Relaxed surfaces of ZrTi15O32 (I-4m2)

Miller indices refer to the conventional cell with roughly a = 7.6 Å, c = 19.3 Å. A slab's termination, or an adsorbate's site, needn't be the most stable one. Unless it was free, the lattice is the bulk crystal's, which may come from another functional.

A (100) slab with NH3 added as an adsorbate (3 H, 1 N, 64 O, 30 Ti and 2 Zr atoms), relaxed in r2SCAN with the first 36 atoms held:
100
Lattice="7.5829 0 0 0 19.3391 0 0 0 22.7241" pbc="T T F"
O 7.581 18.523 5.999
O 3.79 14.811 6.214
O 7.581 14.783 6.151
O 1.913 16.424 6.174
O 5.666 16.424 6.175
O 3.79 18.665 6.171
O 1.912 12.612 6.31
O 5.668 12.612 6.31
Ti 7.581 16.787 6.437
Ti 1.902 14.429 6.529
Ti 5.676 14.429 6.529
Ti 3.789 16.864 6.494
Zr 7.581 0.005 7.821
Ti 3.789 0.039 7.861
O 1.959 0.506 7.95
O 5.619 0.506 7.951
O 3.789 2.108 7.984
O 7.58 2.14 7.988
Ti 1.899 12.061 8.043
Ti 5.683 12.061 8.043
O 1.907 4.312 8.189
O 5.67 4.312 8.189
O 1.896 10.084 8.169
O 5.682 10.084 8.169
O 3.789 11.697 8.204
O 7.581 11.702 8.189
O 7.581 17.196 8.193
O 3.788 17.293 8.229
O 3.79 7.895 8.269
O 7.581 7.922 8.294
O 1.885 14.134 8.289
O 5.695 14.133 8.29
Ti 1.911 2.504 8.387
Ti 5.667 2.503 8.388
Ti 3.789 9.694 8.539
Ti 7.58 9.722 8.577
Ti 1.892 4.872 9.923
Ti 5.687 4.87 9.924
O 7.577 18.992 9.926
O 3.789 5.281 9.999
O 7.581 5.29 9.998
O 1.893 6.854 10.044
O 5.685 6.854 10.044
Ti 3.79 7.251 9.984
Ti 7.581 7.272 9.994
O 3.79 19.013 9.968
O 1.89 2.804 10.141
O 5.688 2.803 10.141
O 1.889 12.456 10.08
O 5.689 12.456 10.081
O 3.789 14.949 10.209
O 7.581 14.955 10.229
O 1.893 16.521 10.184
O 5.685 16.522 10.185
Ti 7.581 16.914 10.238
Ti 3.789 16.981 10.237
O 3.789 9.32 10.286
O 7.58 9.374 10.319
Ti 1.907 14.544 10.294
Ti 5.672 14.544 10.295
Ti 7.579 0.036 11.663
Ti 3.789 0.017 11.787
Ti 1.876 12.174 11.833
Ti 5.703 12.174 11.834
O 1.896 4.475 11.938
O 5.681 4.474 11.938
O 1.868 0.429 12.046
O 3.788 2.045 11.985
O 7.58 2.052 12.007
O 3.79 7.522 12.031
O 7.582 7.616 11.996
O 1.884 13.979 12.038
O 5.694 13.979 12.038
O 3.788 17.529 11.961
O 7.582 17.581 11.958
O 5.708 0.427 12.057
Ti 1.891 2.394 12.148
Ti 5.681 2.394 12.154
O 3.789 11.804 12.238
O 7.581 11.773 12.242
O 1.827 10.171 12.282
O 5.752 10.171 12.283
Zr 3.79 9.672 12.405
Ti 7.581 9.706 12.365
Ti 1.886 4.746 13.698
Ti 5.695 4.747 13.698
Ti -0.001 7.185 13.728
Ti 3.79 7.108 13.784
O 1.913 2.919 13.906
O 5.672 2.923 13.907
O 0 5.119 14.031
O 1.874 6.74 14.048
O 5.707 6.741 14.048
N 3.753 0.001 14.085
O 3.791 5.104 14.087
O -0.001 8.983 14.057
O 3.79 8.842 14.228
H 3.08 18.65 14.397
H 3.496 0.902 14.477
H 4.657 19.08 14.463

A (100) slab (64 O, 30 Ti and 2 Zr atoms), relaxed in r2SCAN with the first 36 atoms held:
96
Lattice="7.5829 0 0 0 19.3391 0 0 0 22.7241" pbc="T T F"
O 7.581 18.523 5.999
O 3.79 14.811 6.214
O 7.581 14.783 6.151
O 1.913 16.424 6.174
O 5.666 16.424 6.175
O 3.79 18.665 6.171
O 1.912 12.612 6.31
O 5.668 12.612 6.31
Ti 7.581 16.787 6.437
Ti 1.902 14.429 6.529
Ti 5.676 14.429 6.529
Ti 3.789 16.864 6.494
Zr 7.581 0.005 7.821
Ti 3.789 0.039 7.861
O 1.959 0.506 7.95
O 5.619 0.506 7.951
O 3.789 2.108 7.984
O 7.58 2.14 7.988
Ti 1.899 12.061 8.043
Ti 5.683 12.061 8.043
O 1.907 4.312 8.189
O 5.67 4.312 8.189
O 1.896 10.084 8.169
O 5.682 10.084 8.169
O 3.789 11.697 8.204
O 7.581 11.702 8.189
O 7.581 17.196 8.193
O 3.788 17.293 8.229
O 3.79 7.895 8.269
O 7.581 7.922 8.294
O 1.885 14.134 8.289
O 5.695 14.133 8.29
Ti 1.911 2.504 8.387
Ti 5.667 2.503 8.388
Ti 3.789 9.694 8.539
Ti 7.58 9.722 8.577
Ti 1.892 4.865 9.928
Ti 5.686 4.865 9.928
O 3.789 19.046 9.909
O 7.581 18.992 9.94
O 3.789 5.281 9.999
O 7.581 5.287 10.003
O 1.893 6.85 10.046
O 5.685 6.85 10.046
Ti 3.789 7.249 9.985
Ti 7.581 7.27 9.994
O 1.899 2.791 10.144
O 5.68 2.791 10.144
O 1.889 12.461 10.083
O 5.689 12.461 10.083
O 3.789 14.956 10.224
O 7.581 14.951 10.228
O 1.894 16.52 10.179
O 5.684 16.52 10.179
Ti 3.789 16.94 10.231
Ti 7.581 16.919 10.24
O 3.789 9.322 10.285
O 7.58 9.376 10.317
Ti 1.895 14.535 10.298
Ti 5.684 14.535 10.299
Ti 3.789 0.053 11.648
Ti 7.581 0.025 11.685
Ti 1.876 12.173 11.839
Ti 5.702 12.174 11.839
O 1.903 4.464 11.937
O 5.675 4.464 11.938
O 3.789 17.591 11.932
O 3.789 2.032 12.038
O 7.581 2.028 12.022
O 3.789 7.526 12.031
O 7.581 7.623 11.996
O 1.879 13.981 12.038
O 5.7 13.982 12.038
O 7.581 17.565 11.955
O 1.891 0.415 12.057
O 5.688 0.415 12.057
Ti 1.89 2.391 12.184
Ti 5.688 2.391 12.184
O 3.789 11.809 12.238
O 7.581 11.778 12.243
O 1.827 10.175 12.274
O 5.751 10.175 12.274
Zr 3.789 9.675 12.404
Ti 7.581 9.709 12.364
Ti 1.885 4.76 13.698
Ti 5.694 4.76 13.698
Ti 7.581 7.194 13.73
Ti 3.789 7.118 13.788
O 1.876 2.942 13.917
O 5.703 2.942 13.917
O 7.581 5.141 14.014
O 1.874 6.755 14.049
O 5.705 6.755 14.049
O 3.789 5.114 14.076
O 7.581 8.996 14.054
O 3.789 8.854 14.226
